Relaxed structures: LaGa0.75Sc0.25O3/K0.5Ag0.5Nb0.75Sb0.25O3 on K0.5Ag0.5Nb0.75Sb0.25O3(001)

Each layer is strained to the substrate's lattice, and an alloy is one ordered cell. In a superlattice, the layers' middles were held while the interfaces relaxed.

Bulk LaGa0.75Sc0.25O3, strained in its (001) plane, started from a⁻a⁻c⁺ tilts (LaGa0.75Sc0.25O3), relaxed in r2SCAN:
{"group": "P-1", "cell": {"a": 5.593, "b": 5.593, "c": 7.84, "alpha": 90.05, "beta": 90.09, "gamma": 90.0}, "sites": [["Ga", "1a", 0, 0, 0], ["Ga", "1b", 0, 0, 0.5], ["Ga", "1e", 0.5, 0.5, 0], ["La", "2i", 0.0053, 0.5307, 0.7539], ["La", "2i", 0.4924, 0.0268, 0.7547], ["O", "2i", 0.079, 0.0159, 0.2468], ["O", "2i", 0.2055, 0.2819, 0.5399], ["O", "2i", 0.2237, 0.2756, 0.9587], ["O", "2i", 0.2747, 0.7768, 0.9588], ["O", "2i", 0.2795, 0.7936, 0.5404], ["O", "2i", 0.4259, 0.5133, 0.2415], ["Sc", "1h", 0.5, 0.5, 0.5]]}

Bulk LaGa0.75Sc0.25O3, strained in its (001) plane, started from a⁻a⁻c⁻ tilts (LaGa0.75Sc0.25O3), relaxed in r2SCAN:
{"group": "P-1", "cell": {"a": 5.593, "b": 5.593, "c": 7.842, "alpha": 90.05, "beta": 90.09, "gamma": 90.0}, "sites": [["Ga", "1a", 0, 0, 0], ["Ga", "1b", 0, 0, 0.5], ["Ga", "1e", 0.5, 0.5, 0], ["La", "2i", 0.0053, 0.5308, 0.7539], ["La", "2i", 0.4924, 0.0268, 0.7547], ["O", "2i", 0.079, 0.0159, 0.2468], ["O", "2i", 0.2054, 0.2819, 0.5398], ["O", "2i", 0.2236, 0.2758, 0.9588], ["O", "2i", 0.2748, 0.777, 0.9588], ["O", "2i", 0.2795, 0.7937, 0.5405], ["O", "2i", 0.426, 0.5133, 0.2415], ["Sc", "1h", 0.5, 0.5, 0.5]]}

Bulk K0.5Ag0.5Nb0.75Sb0.25O3, strained in its (001) plane, started from a⁻a⁻c⁻ tilts (K0.5Ag0.5Nb0.75Sb0.25O3), relaxed in r2SCAN:
{"group": "P-1", "cell": {"a": 5.593, "b": 5.593, "c": 7.938, "alpha": 90.01, "beta": 90.01, "gamma": 90.0}, "sites": [["Ag", "2i", 0.0004, 0.5011, 0.7512], ["K", "2i", 0.4995, 0.9985, 0.2495], ["Nb", "1a", 0, 0, 0], ["Nb", "1b", 0, 0, 0.5], ["Nb", "1e", 0.5, 0.5, 0], ["O", "2i", 0.0146, 0.9849, 0.75], ["O", "2i", 0.2407, 0.7398, 0.4832], ["O", "2i", 0.241, 0.7407, 0.0155], ["O", "2i", 0.259, 0.2412, 0.4968], ["O", "2i", 0.2596, 0.2406, 0.0029], ["O", "2i", 0.4762, 0.5104, 0.7496], ["Sb", "1h", 0.5, 0.5, 0.5]]}

A superlattice of the two layers (6 Ag, 10 Ga, 5 K, 13 La, 8 Nb, 72 O, 3 Sb and 3 Sc atoms), relaxed in r2SCAN:
120
Lattice="5.593 0 0 0 5.593 0 -0.0323 -0.0275 47.3092" pbc="T T T"
O 4.191 1.366 0.049
Nb 5.571 0.03 0.114
Ga 2.815 2.823 0.079
O 4.307 4.138 0.174
O 0.185 0.104 2.003
Ag 0.025 2.822 1.954
O 2.467 2.753 1.991
K 2.809 5.582 1.971
O 4.256 4.142 3.795
O 4.131 1.343 3.899
Sb 2.785 2.804 3.93
Nb 0.006 0.008 4.019
O 1.452 4.278 4.059
O 1.321 1.473 4.18
Ag 5.574 2.804 5.946
O 2.961 2.856 5.942
K 2.797 0.015 5.964
O 5.477 5.506 5.967
O 1.351 1.448 7.815
Nb 0.002 -0.001 7.938
Nb 2.799 2.795 7.938
O 1.454 4.245 7.915
O 4.144 1.345 7.961
O 4.247 4.142 8.06
O 0.084 0.083 9.922
O 2.667 2.737 9.926
Ag 0.006 2.79 9.913
K 2.801 5.583 9.918
O 4.25 4.136 11.774
Nb 0.003 -0.002 11.907
O 4.148 1.348 11.882
Sb 2.8 2.795 11.907
O 1.452 4.242 11.932
O 1.35 1.453 12.04
K 2.798 0.006 13.896
Ag 0.001 2.8 13.901
O 2.933 2.853 13.888
O 5.516 5.507 13.891
O 1.309 1.511 15.701
O 4.118 1.357 15.922
Nb 2.789 2.693 15.864
O 1.491 4.304 15.858
Nb 0.017 5.482 15.891
O 4.255 4.151 16.032
K 2.817 5.535 17.845
O 0.146 0.164 17.858
Ag 0.027 2.704 17.852
O 2.56 2.704 17.887
O 4.414 3.989 19.519
O 4.045 1.181 19.821
Sb 2.84 2.778 19.844
Nb 0.004 5.553 19.869
O 1.65 4.364 20.007
O 1.364 1.446 20.154
O 3.185 2.889 21.77
O 5.32 5.424 21.766
La 2.796 0.064 22.035
Ag -0.003 2.803 22.037
O 1.339 1.451 23.45
O 1.563 4.349 23.605
Ga 2.769 2.794 23.759
Ga 0.02 5.545 23.79
O 4.057 1.242 23.982
O 4.25 4.128 24.105
La 5.564 2.641 25.628
O 0.392 0.126 25.716
O 2.4 2.785 25.672
La 2.816 5.466 25.73
O 4.015 1.136 27.415
O 4.463 3.991 27.364
Ga -0.01 0 27.699
Sc 2.798 2.788 27.694
O 1.143 1.575 28.02
O 1.58 4.452 27.983
La 2.745 0.145 29.7
O 3.202 2.721 29.731
La 0.023 2.958 29.681
O 5.149 5.482 29.688
O 1.243 1.529 31.306
O 1.528 4.332 31.306
Ga -0.009 -0.013 31.629
Ga 2.788 2.784 31.629
O 4.047 1.235 31.952
O 4.333 4.039 31.953
O 2.37 2.856 33.522
O 0.43 0.075 33.564
La 5.552 2.61 33.559
La 2.827 5.429 33.552
O 4.016 1.139 35.232
O 4.429 4 35.236
Ga -0.015 -0.016 35.549
Sc 2.782 2.78 35.549
O 1.134 1.56 35.862
O 1.548 4.422 35.866
La 2.736 0.132 37.546
La 0.012 2.95 37.539
O 5.133 5.486 37.534
O 3.193 2.704 37.576
O 1.23 1.521 39.147
O 1.519 4.325 39.155
Ga -0.023 -0.021 39.463
Ga 2.779 2.771 39.469
O 4.035 1.222 39.793
O 4.324 4.026 39.795
O 0.409 0.071 41.4
La 5.549 2.597 41.397
O 2.369 2.836 41.363
La 2.816 5.407 41.392
O 3.983 1.092 43.12
O 4.444 3.96 43.089
Sc 2.766 2.759 43.4
Ga -0.011 5.55 43.364
O 1.103 1.561 43.698
O 1.57 4.436 43.658
La 2.758 0.06 45.363
O 3.133 2.786 45.416
La -0.03 2.878 45.403
O 5.204 5.46 45.35
O 1.35 1.393 46.961
O 1.437 4.246 47.008
